Relaxed structures from a DFT study of Sb on Mo's site in free-standing monolayer 2H-MoS2

They can include metastable forms and reference structures, such as a clean host or a free molecule. Learned potentials proposed many of the starting structures, and made any amorphous part.

A slab (Mo35S72Sb, charge +1, net moment 2 μB), relaxed in HSE06:
108
Lattice="18.902 0 0 -9.451 16.3696 0 0 0 19" pbc="T T F"
S 9.455 1.823 7.949
S 12.589 1.823 7.95
S 0.013 1.954 7.949
S -1.583 4.613 7.93
S 1.602 4.604 7.939
S 7.886 4.553 7.95
S -3.154 7.288 7.949
S 3.156 7.294 7.945
S 6.307 7.277 7.949
S 12.601 7.275 7.948
S -4.716 9.994 7.95
S -1.574 10.004 7.947
S 1.568 10.003 7.947
S 4.71 9.987 7.948
S 7.873 9.991 7.95
S -6.248 12.692 7.93
S -0.004 12.725 7.947
S 3.121 12.715 7.949
S 6.235 12.674 7.929
S -7.752 15.404 7.95
S 4.642 15.432 7.929
S -4.662 15.455 7.939
S -1.556 15.456 7.945
S 1.554 15.455 7.947
S 3.197 1.846 7.959
S 6.328 1.824 7.952
S 15.746 1.819 7.971
S 4.744 4.568 7.952
S 11.027 4.551 7.951
S 14.169 4.553 7.95
S 0.003 7.294 7.952
S 9.455 7.274 7.951
S 11.027 9.994 7.951
S -3.133 12.725 7.952
S 9.449 12.728 7.972
S 7.718 15.369 7.951
Sb 0.027 0.016 9.5
Mo 3.266 0.023 9.5
Mo 9.45 0.001 9.5
Mo 4.759 2.748 9.5
Mo 7.892 2.736 9.5
Mo 11.024 2.731 9.5
Mo 14.158 2.736 9.5
Mo 1.653 2.817 9.5
Mo -1.608 2.85 9.5
Mo -3.155 5.476 9.5
Mo 0.004 5.481 9.5
Mo 3.163 5.493 9.5
Mo 6.316 5.466 9.5
Mo 9.456 5.459 9.5
Mo 12.6 5.463 9.5
Mo -1.576 8.195 9.5
Mo 1.579 8.195 9.5
Mo 4.726 8.183 9.5
Mo 7.877 8.182 9.5
Mo 11.031 8.181 9.5
Mo 14.174 8.184 9.5
Mo -6.286 10.9 9.5
Mo -3.142 10.907 9.5
Mo -0.003 10.911 9.5
Mo 3.137 10.902 9.5
Mo 6.278 10.887 9.5
Mo 9.449 10.893 9.5
Mo 7.77 13.535 9.5
Mo -7.785 13.553 9.501
Mo -4.702 13.633 9.5
Mo -1.564 13.64 9.5
Mo 1.559 13.635 9.5
Mo 4.687 13.619 9.5
Mo 6.155 16.333 9.5
Mo -3.112 16.363 9.5
Mo 3.117 16.363 9.5
S 3.197 1.846 11.041
S 6.329 1.824 11.048
S 15.746 1.819 11.029
S 4.744 4.568 11.048
S 11.027 4.551 11.049
S 14.169 4.553 11.049
S 0.003 7.294 11.048
S 9.455 7.274 11.049
S 11.028 9.994 11.05
S -3.133 12.725 11.048
S 9.449 12.728 11.029
S 7.717 15.369 11.048
S 9.456 1.823 11.051
S 12.589 1.823 11.05
S 0.013 1.955 11.051
S -1.584 4.613 11.07
S 1.602 4.604 11.061
S 7.886 4.553 11.051
S -3.154 7.288 11.05
S 3.156 7.293 11.055
S 6.307 7.277 11.051
S 12.601 7.275 11.052
S -4.716 9.994 11.05
S -1.574 10.004 11.053
S 1.568 10.003 11.053
S 4.71 9.988 11.053
S 7.873 9.991 11.051
S -6.247 12.692 11.071
S -0.004 12.725 11.053
S 3.121 12.715 11.051
S 6.235 12.674 11.071
S -7.751 15.404 11.051
S 4.642 15.432 11.071
S -4.662 15.455 11.061
S -1.556 15.456 11.055
S 1.554 15.455 11.053

A slab (Mo35S72Sb, charge +1), relaxed in HSE06:
108
Lattice="18.902 0 0 -9.451 16.3696 0 0 0 19" pbc="T T F"
S 9.452 1.821 7.95
S -1.59 4.638 7.923
S 1.591 4.638 7.923
S -3.157 7.298 7.947
S 3.159 7.298 7.947
S 6.305 7.274 7.949
S 9.452 7.27 7.95
S 12.599 7.274 7.949
S -4.714 9.992 7.946
S -1.572 10.007 7.946
S 1.572 10.007 7.946
S 4.715 9.992 7.946
S -6.264 12.689 7.942
S -3.128 12.715 7.948
S 0 12.722 7.945
S 3.128 12.715 7.948
S 6.265 12.688 7.943
S -7.704 15.404 7.947
S -4.629 15.428 7.93
S 4.629 15.428 7.93
S 7.703 15.404 7.948
S -1.551 15.451 7.947
S 1.552 15.451 7.947
S 3.145 1.83 7.979
S 6.318 1.821 7.95
S 12.586 1.821 7.95
S 15.759 1.83 7.979
S 0.001 1.984 7.97
S 4.737 4.553 7.954
S 7.88 4.55 7.951
S 11.024 4.55 7.951
S 14.167 4.552 7.955
S 0.001 7.306 7.951
S 7.868 9.985 7.952
S 11.034 9.986 7.952
S 9.451 12.692 7.955
Mo 9.452 -0.001 9.5
Mo 4.744 2.73 9.5
Mo 7.883 2.731 9.5
Mo 11.021 2.731 9.5
Mo 14.16 2.73 9.5
Mo -1.612 2.89 9.5
Mo 1.614 2.888 9.5
Mo -3.156 5.491 9.5
Mo 0.001 5.495 9.5
Mo 3.158 5.492 9.5
Mo 6.306 5.462 9.5
Mo 9.452 5.456 9.5
Mo 12.598 5.462 9.5
Mo -4.728 8.186 9.5
Mo -1.579 8.202 9.5
Mo 1.581 8.202 9.5
Mo 4.729 8.186 9.5
Mo 7.877 8.175 9.5
Mo 11.027 8.175 9.5
Mo -6.277 10.889 9.5
Mo -3.141 10.903 9.5
Mo 0 10.911 9.5
Mo 3.142 10.903 9.5
Mo 6.278 10.889 9.5
Mo 9.451 10.885 9.5
Mo 7.843 13.545 9.5
Mo 11.06 13.546 9.5
Mo -4.689 13.623 9.5
Mo -1.56 13.632 9.5
Mo 1.561 13.632 9.5
Mo 4.689 13.623 9.5
Mo -6.154 16.317 9.5
Mo 6.154 16.315 9.5
Sb 9.452 16.282 9.499
Mo -3.109 16.362 9.5
Mo 3.11 16.362 9.5
S 3.145 1.83 11.021
S 6.318 1.821 11.049
S 15.759 1.83 11.021
S 0.001 1.983 11.03
S 4.737 4.553 11.045
S 7.88 4.55 11.049
S 11.024 4.55 11.049
S 14.167 4.552 11.046
S 0.001 7.307 11.049
S 7.868 9.985 11.048
S 11.034 9.986 11.048
S 9.451 12.692 11.046
S 9.452 1.821 11.05
S 12.586 1.821 11.05
S -1.589 4.639 11.077
S 1.591 4.638 11.076
S -3.157 7.298 11.053
S 3.159 7.298 11.053
S 6.305 7.274 11.051
S 9.452 7.27 11.05
S 12.599 7.274 11.051
S -4.714 9.992 11.054
S -1.571 10.007 11.054
S 1.572 10.007 11.054
S 4.714 9.992 11.054
S -6.264 12.689 11.058
S -3.128 12.715 11.051
S 0 12.722 11.054
S 3.128 12.714 11.052
S 6.264 12.688 11.058
S -7.704 15.405 11.052
S -4.629 15.428 11.07
S 4.629 15.428 11.07
S 7.704 15.404 11.052
S -1.551 15.451 11.053
S 1.552 15.451 11.053

A slab (Mo35S72Sb, charge +1), relaxed in HSE06:
108
Lattice="18.902 0 0 -9.451 16.3696 0 0 0 19" pbc="T T F"
S 9.455 1.823 7.949
S 0.008 1.957 7.948
S -1.584 4.616 7.93
S 1.602 4.603 7.94
S -3.154 7.289 7.95
S 3.156 7.293 7.946
S 6.306 7.277 7.95
S 12.601 7.275 7.949
S -1.573 10.005 7.947
S 1.568 10.003 7.948
S 4.711 9.987 7.948
S -6.246 12.69 7.931
S -0.003 12.726 7.948
S 6.235 12.674 7.928
S -7.751 15.397 7.948
S 4.643 15.432 7.928
S -4.664 15.454 7.94
S -1.557 15.456 7.946
S 1.554 15.455 7.948
S 3.197 1.845 7.959
S 6.328 1.824 7.953
S 12.589 1.823 7.95
S 15.745 1.819 7.972
S 4.744 4.568 7.953
S 7.886 4.553 7.95
S 11.026 4.551 7.952
S 14.168 4.554 7.951
S 0.003 7.295 7.952
S 9.454 7.274 7.952
S -4.715 9.994 7.95
S 7.873 9.991 7.951
S 11.029 9.993 7.951
S -3.132 12.725 7.952
S 3.122 12.715 7.95
S 9.448 12.726 7.972
S 7.724 15.372 7.953
Sb 0.036 0.02 9.5
Mo 3.265 0.024 9.501
Mo 9.45 0.001 9.501
Mo 4.759 2.748 9.501
Mo 7.891 2.736 9.501
Mo 11.023 2.731 9.5
Mo 14.159 2.737 9.5
Mo 1.653 2.814 9.5
Mo -1.607 2.852 9.5
Mo -3.156 5.478 9.5
Mo 0.004 5.482 9.5
Mo 3.163 5.491 9.501
Mo 6.315 5.466 9.501
Mo 9.455 5.459 9.501
Mo 12.6 5.463 9.5
Mo -1.576 8.195 9.501
Mo 1.579 8.195 9.501
Mo 4.727 8.183 9.501
Mo 7.877 8.181 9.501
Mo 11.031 8.181 9.501
Mo 14.175 8.184 9.501
Mo -6.285 10.898 9.501
Mo -3.141 10.907 9.501
Mo -0.003 10.911 9.501
Mo 3.138 10.902 9.501
Mo 6.278 10.888 9.5
Mo 9.45 10.893 9.5
Mo 7.771 13.533 9.5
Mo -7.784 13.551 9.501
Mo -4.701 13.631 9.501
Mo -1.564 13.64 9.501
Mo 1.559 13.636 9.5
Mo 4.689 13.62 9.5
Mo 6.155 16.333 9.499
Mo -3.113 16.363 9.501
Mo 3.117 16.363 9.5
S 3.197 1.845 11.042
S 6.328 1.824 11.049
S 15.745 1.818 11.028
S 4.743 4.568 11.049
S 11.026 4.551 11.049
S 14.169 4.554 11.05
S 0.003 7.294 11.049
S 9.454 7.274 11.05
S -3.132 12.725 11.049
S 9.447 12.727 11.028
S 7.724 15.372 11.045
S 9.455 1.823 11.052
S 12.589 1.823 11.05
S 0.008 1.957 11.052
S -1.584 4.616 11.07
S 1.601 4.602 11.061
S 7.886 4.553 11.051
S -3.154 7.289 11.051
S 3.156 7.293 11.055
S 6.306 7.277 11.052
S 12.601 7.275 11.052
S -4.715 9.993 11.051
S -1.573 10.005 11.054
S 1.568 10.003 11.054
S 4.711 9.988 11.053
S 7.873 9.991 11.05
S 11.028 9.993 11.05
S -6.246 12.69 11.071
S -0.003 12.726 11.054
S 3.122 12.716 11.051
S 6.236 12.675 11.072
S -7.752 15.398 11.053
S 4.644 15.432 11.071
S -4.664 15.454 11.062
S -1.557 15.456 11.055
S 1.554 15.455 11.053

A slab (Mo35S72Sb, net moment 1 μB), relaxed in HSE06:
108
Lattice="18.902 0 0 -9.451 16.3696 0 0 0 19" pbc="T T F"
S -1.584 4.631 7.928
S 1.6 4.619 7.938
S -3.154 7.294 7.949
S 3.154 7.298 7.945
S -4.714 9.993 7.948
S -1.574 10.009 7.948
S 1.566 10.007 7.948
S 4.707 9.987 7.945
S -6.265 12.691 7.939
S -0.005 12.727 7.948
S 6.25 12.673 7.938
S -4.673 15.448 7.939
S 4.648 15.424 7.928
S -1.561 15.453 7.948
S 1.556 15.452 7.949
S 3.182 1.838 7.964
S 6.32 1.819 7.955
S 9.455 1.818 7.951
S 12.597 1.818 7.952
S 15.763 1.811 7.978
S 0.011 1.987 7.954
S 7.883 4.547 7.952
S 11.028 4.545 7.953
S 14.174 4.55 7.952
S 4.738 4.564 7.954
S 0.002 7.304 7.95
S 6.303 7.273 7.952
S 9.454 7.268 7.952
S 12.603 7.27 7.951
S 7.866 9.983 7.954
S 11.035 9.985 7.954
S -3.14 12.725 7.953
S 3.125 12.714 7.95
S 9.449 12.693 7.964
S -7.779 15.403 7.956
S 7.734 15.365 7.954
Mo 3.255 0.009 9.501
Mo 4.749 2.743 9.501
Mo 7.888 2.73 9.501
Mo 11.027 2.725 9.5
Mo 14.168 2.732 9.5
Mo 1.648 2.836 9.5
Mo -1.597 2.873 9.5
Mo -3.155 5.485 9.5
Mo 0.003 5.497 9.5
Mo 3.161 5.499 9.5
Mo 6.31 5.46 9.5
Mo 9.455 5.453 9.5
Mo 12.604 5.456 9.5
Mo -4.725 8.186 9.5
Mo -1.577 8.201 9.5
Mo 1.578 8.2 9.5
Mo 4.723 8.185 9.5
Mo 7.876 8.173 9.5
Mo 11.03 8.172 9.5
Mo -6.277 10.892 9.5
Mo -3.144 10.907 9.501
Mo -0.004 10.914 9.5
Mo 3.137 10.901 9.5
Mo 6.268 10.881 9.5
Mo 9.449 10.883 9.5
Mo 7.818 13.524 9.5
Mo 11.07 13.544 9.5
Mo -4.709 13.631 9.501
Mo -1.567 13.637 9.501
Mo 1.56 13.633 9.5
Mo 4.691 13.617 9.5
Mo 6.163 16.313 9.5
Sb -9.444 16.364 9.499
Mo -3.121 16.358 9.501
Mo -0.002 16.367 9.5
Mo 3.122 16.358 9.5
S 3.182 1.839 11.038
S 6.32 1.819 11.047
S 12.597 1.818 11.048
S 15.763 1.811 11.021
S 0.011 1.986 11.045
S 7.883 4.547 11.049
S 11.028 4.545 11.047
S 14.174 4.549 11.048
S 4.738 4.564 11.047
S 6.303 7.273 11.049
S 9.454 7.268 11.049
S 12.603 7.27 11.05
S 7.866 9.983 11.047
S 11.034 9.985 11.046
S -3.139 12.724 11.048
S 9.449 12.693 11.037
S -7.78 15.403 11.044
S 7.734 15.365 11.046
S 9.455 1.818 11.05
S -1.584 4.63 11.072
S 1.6 4.619 11.062
S -3.154 7.294 11.051
S 0.002 7.304 11.05
S 3.154 7.298 11.055
S -4.714 9.993 11.053
S -1.574 10.009 11.053
S 1.567 10.007 11.053
S 4.707 9.987 11.055
S -6.265 12.691 11.062
S -0.005 12.727 11.053
S 3.125 12.714 11.05
S 6.25 12.673 11.062
S -4.673 15.448 11.062
S 4.648 15.424 11.072
S -1.561 15.453 11.053
S 1.556 15.452 11.051

A slab (Mo35S72Sb, charge -1), relaxed in r2SCAN+rVV10:
108
Lattice="19.0338 0 0 -9.5169 16.4837 0 0 0 19" pbc="T T F"
S 6.356 1.828 7.948
S 9.515 1.83 7.945
S 12.675 1.828 7.947
S -1.603 4.65 7.93
S 1.6 4.648 7.93
S 4.762 4.589 7.948
S 7.931 4.578 7.946
S 11.1 4.578 7.946
S 14.269 4.589 7.948
S -3.175 7.347 7.939
S 3.172 7.346 7.94
S 6.343 7.324 7.945
S 9.515 7.322 7.946
S 12.688 7.325 7.945
S -0.001 7.352 7.943
S -4.742 10.06 7.939
S -1.582 10.075 7.94
S 1.578 10.075 7.94
S 4.739 10.06 7.939
S 7.921 10.062 7.948
S 11.109 10.062 7.948
S -6.293 12.77 7.93
S -3.151 12.806 7.943
S -0.002 12.812 7.94
S 3.147 12.805 7.943
S 6.29 12.771 7.929
S -7.797 15.489 7.947
S -4.69 15.544 7.93
S 4.686 15.544 7.929
S 7.795 15.491 7.949
S -1.568 15.557 7.939
S 1.564 15.557 7.939
S 3.186 1.839 7.961
S 15.846 1.838 7.961
S -0.002 1.981 7.951
S 9.515 12.801 7.959
Mo 7.935 2.747 9.501
Mo 11.096 2.747 9.501
Mo 4.771 2.754 9.501
Mo 14.26 2.753 9.5
Mo -1.638 2.858 9.5
Mo 1.635 2.856 9.5
Mo -3.178 5.534 9.501
Mo -0.001 5.533 9.501
Mo 3.175 5.533 9.501
Mo 6.347 5.497 9.501
Mo 9.515 5.493 9.501
Mo 12.684 5.497 9.501
Mo -4.756 8.243 9.501
Mo 4.753 8.243 9.501
Mo 7.927 8.235 9.501
Mo 11.104 8.235 9.501
Mo -1.589 8.257 9.501
Mo 1.586 8.257 9.501
Mo -6.314 10.964 9.501
Mo -3.16 10.979 9.501
Mo -0.002 10.988 9.501
Mo 3.157 10.978 9.501
Mo 6.311 10.964 9.5
Mo 9.515 10.972 9.5
Mo -7.862 13.635 9.5
Mo 7.86 13.636 9.499
Mo -4.726 13.715 9.501
Mo -1.573 13.728 9.501
Mo 1.57 13.727 9.5
Mo 4.722 13.715 9.5
Mo -6.223 16.47 9.5
Mo -3.137 16.466 9.501
Mo -0.002 16.477 9.501
Mo 3.133 16.466 9.5
Mo 6.22 16.469 9.499
Sb 9.518 16.477 9.499
S 3.185 1.838 11.04
S 15.846 1.838 11.038
S -0.003 1.98 11.048
S 9.515 12.802 11.04
S 7.796 15.491 11.049
S 6.355 1.828 11.054
S 9.516 1.83 11.057
S 12.676 1.828 11.053
S -1.603 4.649 11.071
S 1.6 4.647 11.071
S 4.762 4.589 11.054
S 7.931 4.578 11.056
S 11.1 4.578 11.056
S 14.269 4.588 11.053
S -3.176 7.347 11.063
S 3.172 7.346 11.063
S 6.343 7.325 11.057
S 9.515 7.323 11.056
S 12.688 7.324 11.057
S -0.002 7.352 11.059
S -4.742 10.06 11.062
S -1.582 10.076 11.062
S 1.579 10.076 11.062
S 4.739 10.06 11.062
S 7.922 10.062 11.053
S 11.109 10.062 11.054
S -6.294 12.771 11.071
S -3.151 12.806 11.059
S -0.002 12.812 11.062
S 3.148 12.806 11.058
S 6.291 12.771 11.07
S -7.798 15.49 11.051
S -4.69 15.544 11.071
S 4.686 15.544 11.07
S -1.568 15.557 11.062
S 1.565 15.557 11.062

A slab (Mo35S72Sb, charge -1), relaxed in HSE06:
108
Lattice="18.902 0 0 -9.451 16.3696 0 0 0 19" pbc="T T F"
S -1.591 4.615 7.937
S 1.592 4.613 7.937
S -3.151 7.296 7.946
S 3.152 7.296 7.946
S -4.707 9.991 7.946
S -1.569 10.007 7.947
S 1.57 10.007 7.947
S 4.708 9.992 7.946
S -6.25 12.683 7.937
S 0 12.724 7.947
S 6.252 12.684 7.938
S -4.659 15.44 7.938
S -1.556 15.45 7.947
S 1.556 15.45 7.946
S 4.659 15.44 7.937
S 3.171 1.83 7.968
S 6.316 1.816 7.955
S 9.452 1.818 7.952
S 12.587 1.816 7.955
S 15.732 1.83 7.969
S -0.001 1.962 7.962
S 7.878 4.548 7.953
S 11.025 4.548 7.953
S 4.732 4.56 7.955
S 14.171 4.56 7.955
S 0.001 7.299 7.951
S 6.301 7.275 7.952
S 9.451 7.272 7.952
S 12.602 7.275 7.951
S 7.867 9.991 7.955
S 11.036 9.991 7.955
S -3.129 12.719 7.951
S 3.13 12.719 7.951
S 9.452 12.707 7.969
S -7.749 15.386 7.96
S 7.751 15.389 7.963
Mo 4.744 2.738 9.5
Mo 7.883 2.729 9.5
Mo 11.02 2.729 9.5
Mo 14.16 2.738 9.5
Mo -1.632 2.837 9.5
Mo 1.633 2.835 9.5
Mo -3.154 5.496 9.5
Mo 0.001 5.491 9.5
Mo 3.155 5.495 9.5
Mo 6.306 5.461 9.499
Mo 9.451 5.456 9.499
Mo 12.597 5.461 9.5
Mo -4.721 8.187 9.499
Mo -1.576 8.2 9.499
Mo 1.577 8.2 9.499
Mo 4.722 8.187 9.499
Mo 7.874 8.178 9.499
Mo 11.029 8.178 9.499
Mo -6.268 10.889 9.5
Mo -3.137 10.904 9.499
Mo 0.001 10.912 9.499
Mo 3.138 10.904 9.499
Mo 6.269 10.889 9.5
Mo 9.452 10.892 9.5
Mo -7.81 13.537 9.5
Mo 7.812 13.538 9.5
Mo -4.694 13.623 9.5
Mo -1.561 13.634 9.5
Mo 1.562 13.634 9.5
Mo 4.695 13.623 9.5
Sb -9.446 16.367 9.502
Mo -6.178 16.365 9.5
Mo -3.113 16.353 9.5
Mo 0 16.364 9.5
Mo 3.114 16.353 9.5
Mo 6.178 16.364 9.501
S 3.172 1.831 11.032
S 6.316 1.817 11.045
S 9.452 1.818 11.048
S 12.587 1.816 11.045
S 15.731 1.83 11.032
S -0.001 1.963 11.039
S 7.878 4.548 11.047
S 11.025 4.548 11.047
S 4.732 4.56 11.045
S 14.171 4.56 11.045
S 0.001 7.299 11.048
S 6.301 7.275 11.047
S 9.451 7.272 11.047
S 12.602 7.275 11.047
S 7.867 9.991 11.045
S 11.036 9.991 11.045
S -3.129 12.719 11.049
S 3.13 12.719 11.048
S 9.452 12.707 11.032
S -7.748 15.386 11.042
S 7.751 15.389 11.039
S -1.591 4.615 11.062
S 1.592 4.613 11.063
S -3.151 7.297 11.053
S 3.152 7.296 11.053
S -4.707 9.991 11.053
S -1.569 10.006 11.052
S 1.57 10.006 11.052
S 4.708 9.991 11.053
S -6.25 12.683 11.063
S 0.001 12.724 11.052
S 6.251 12.684 11.062
S -4.659 15.44 11.063
S -1.556 15.45 11.053
S 1.556 15.45 11.053
S 4.659 15.44 11.063

A slab (Mo35S72Sb, charge -2, net moment 1 μB), relaxed in r2SCAN+rVV10:
108
Lattice="19.0338 0 0 -9.5169 16.4837 0 0 0 19" pbc="T T F"
S 6.35 1.826 7.946
S 9.516 1.829 7.943
S 12.681 1.826 7.946
S -0.003 2.011 7.904
S -1.598 4.646 7.93
S 1.596 4.643 7.931
S 4.757 4.585 7.946
S 7.93 4.578 7.944
S 11.102 4.578 7.944
S 14.274 4.585 7.946
S -3.174 7.346 7.937
S 3.171 7.346 7.937
S 6.342 7.326 7.943
S 9.516 7.325 7.944
S 12.689 7.326 7.943
S -0.001 7.355 7.937
S -4.742 10.063 7.938
S -1.581 10.076 7.937
S 1.578 10.076 7.936
S 4.739 10.063 7.937
S 7.923 10.068 7.947
S 11.108 10.069 7.947
S -6.294 12.777 7.933
S -3.148 12.804 7.938
S -0.002 12.812 7.937
S 3.145 12.804 7.938
S 6.292 12.777 7.932
S -7.771 15.473 7.901
S -4.697 15.543 7.932
S 4.693 15.542 7.931
S 7.772 15.477 7.905
S -1.57 15.556 7.938
S 1.567 15.556 7.937
S 3.173 1.832 7.961
S 15.859 1.831 7.962
S 9.515 12.817 7.962
Mo 7.933 2.745 9.498
Mo 11.099 2.745 9.498
Mo 1.623 2.848 9.498
Mo 4.764 2.751 9.498
Mo 14.267 2.75 9.498
Mo -1.626 2.851 9.498
Mo -3.176 5.533 9.498
Mo -0.001 5.54 9.497
Mo 3.173 5.532 9.497
Mo 6.344 5.496 9.498
Mo 9.516 5.493 9.498
Mo 12.687 5.496 9.498
Mo -4.754 8.244 9.498
Mo 4.751 8.244 9.498
Mo 7.927 8.238 9.498
Mo 11.104 8.238 9.498
Mo -1.587 8.259 9.497
Mo 1.585 8.258 9.497
Mo -6.313 10.967 9.499
Mo -3.158 10.979 9.498
Mo -0.001 10.988 9.498
Mo 3.156 10.979 9.498
Mo 6.31 10.967 9.499
Mo 9.515 10.979 9.499
Mo -7.862 13.649 9.5
Mo -4.72 13.712 9.499
Mo -1.573 13.726 9.498
Mo 1.569 13.726 9.498
Mo 4.717 13.712 9.499
Mo 7.86 13.65 9.5
Sb -9.509 16.478 9.499
Mo -6.236 16.465 9.5
Mo -3.139 16.464 9.499
Mo -0.001 16.476 9.498
Mo 3.136 16.464 9.499
Mo 6.233 16.463 9.499
S 3.174 1.833 11.037
S 15.858 1.832 11.036
S 4.758 4.586 11.05
S 14.274 4.586 11.05
S 9.515 12.816 11.039
S 6.35 1.827 11.05
S 9.516 1.829 11.053
S 12.681 1.827 11.05
S -0.003 2.012 11.093
S -1.598 4.646 11.065
S 1.596 4.644 11.065
S 7.93 4.578 11.052
S 11.102 4.578 11.052
S -3.173 7.346 11.058
S 3.17 7.346 11.058
S 6.342 7.325 11.052
S 9.515 7.324 11.052
S 12.689 7.325 11.053
S -0.001 7.356 11.058
S -4.741 10.062 11.059
S -1.581 10.076 11.059
S 1.578 10.076 11.059
S 4.739 10.062 11.059
S 7.922 10.067 11.051
S 11.108 10.068 11.051
S -6.293 12.776 11.067
S -3.147 12.804 11.059
S -0.001 12.812 11.059
S 3.144 12.804 11.059
S 6.291 12.777 11.066
S -7.771 15.474 11.099
S -4.696 15.543 11.067
S 4.693 15.543 11.067
S 7.772 15.478 11.094
S -1.569 15.556 11.059
S 1.566 15.556 11.059

A slab (Mo35S72Sb, charge -2, net moment 1 μB), relaxed in HSE06:
108
Lattice="18.902 0 0 -9.451 16.3696 0 0 0 19" pbc="T T F"
S 0 2.002 7.911
S -1.587 4.613 7.941
S 1.588 4.612 7.941
S -3.149 7.296 7.947
S 0.001 7.304 7.948
S 3.15 7.296 7.947
S -4.707 9.993 7.947
S -1.568 10.007 7.947
S 1.569 10.007 7.947
S 4.708 9.993 7.947
S -6.249 12.688 7.941
S -3.125 12.717 7.948
S 0 12.724 7.947
S 3.126 12.717 7.948
S 6.25 12.688 7.941
S -7.716 15.367 7.911
S -4.663 15.437 7.941
S -1.557 15.449 7.947
S 1.557 15.449 7.947
S 4.663 15.437 7.941
S 7.717 15.368 7.912
S 3.157 1.822 7.971
S 6.31 1.815 7.956
S 9.451 1.817 7.953
S 12.593 1.815 7.956
S 15.746 1.822 7.971
S 7.877 4.547 7.954
S 11.026 4.547 7.954
S 4.727 4.556 7.956
S 14.175 4.556 7.956
S 6.3 7.276 7.953
S 9.452 7.274 7.954
S 12.603 7.276 7.953
S 7.869 9.997 7.956
S 11.034 9.997 7.956
S 9.452 12.725 7.971
Sb 0.002 -0.001 9.5
Mo 4.736 2.734 9.5
Mo 7.88 2.728 9.5
Mo 11.022 2.728 9.5
Mo 14.167 2.734 9.5
Mo -1.618 2.832 9.5
Mo 1.619 2.831 9.5
Mo -3.153 5.496 9.5
Mo 0 5.501 9.5
Mo 3.154 5.496 9.5
Mo 6.303 5.46 9.5
Mo 9.451 5.456 9.5
Mo 12.599 5.46 9.5
Mo -4.719 8.188 9.5
Mo -1.574 8.202 9.5
Mo 1.575 8.202 9.5
Mo 4.72 8.188 9.5
Mo 7.874 8.181 9.5
Mo 11.029 8.181 9.5
Mo -6.267 10.89 9.5
Mo -3.135 10.904 9.5
Mo 0.001 10.913 9.5
Mo 3.136 10.904 9.5
Mo 6.268 10.89 9.5
Mo 9.452 10.901 9.5
Mo -7.807 13.552 9.5
Mo -4.687 13.619 9.5
Mo -1.56 13.632 9.5
Mo 1.561 13.632 9.5
Mo 4.687 13.619 9.5
Mo 7.809 13.552 9.5
Mo -6.19 16.355 9.5
Mo -3.114 16.352 9.5
Mo 0 16.363 9.5
Mo 3.115 16.352 9.5
Mo 6.19 16.355 9.5
S 3.157 1.822 11.028
S 6.31 1.815 11.044
S 9.451 1.817 11.046
S 12.593 1.815 11.044
S 15.746 1.822 11.028
S 7.877 4.547 11.046
S 11.026 4.547 11.046
S 4.727 4.556 11.044
S 14.176 4.556 11.044
S 6.3 7.276 11.046
S 9.451 7.274 11.046
S 12.603 7.276 11.046
S 7.869 9.997 11.044
S 11.034 9.997 11.044
S 9.452 12.724 11.029
S 0 2.003 11.088
S -1.587 4.613 11.059
S 1.588 4.612 11.058
S -3.149 7.296 11.052
S 0.001 7.304 11.051
S 3.15 7.296 11.052
S -4.706 9.993 11.053
S -1.568 10.007 11.053
S 1.569 10.007 11.053
S 4.708 9.993 11.052
S -6.249 12.688 11.059
S -3.125 12.717 11.052
S 0.001 12.724 11.053
S 3.126 12.717 11.052
S 6.25 12.688 11.059
S -7.716 15.367 11.089
S -4.662 15.437 11.059
S -1.557 15.449 11.053
S 1.557 15.449 11.052
S 4.663 15.437 11.059
S 7.717 15.368 11.088
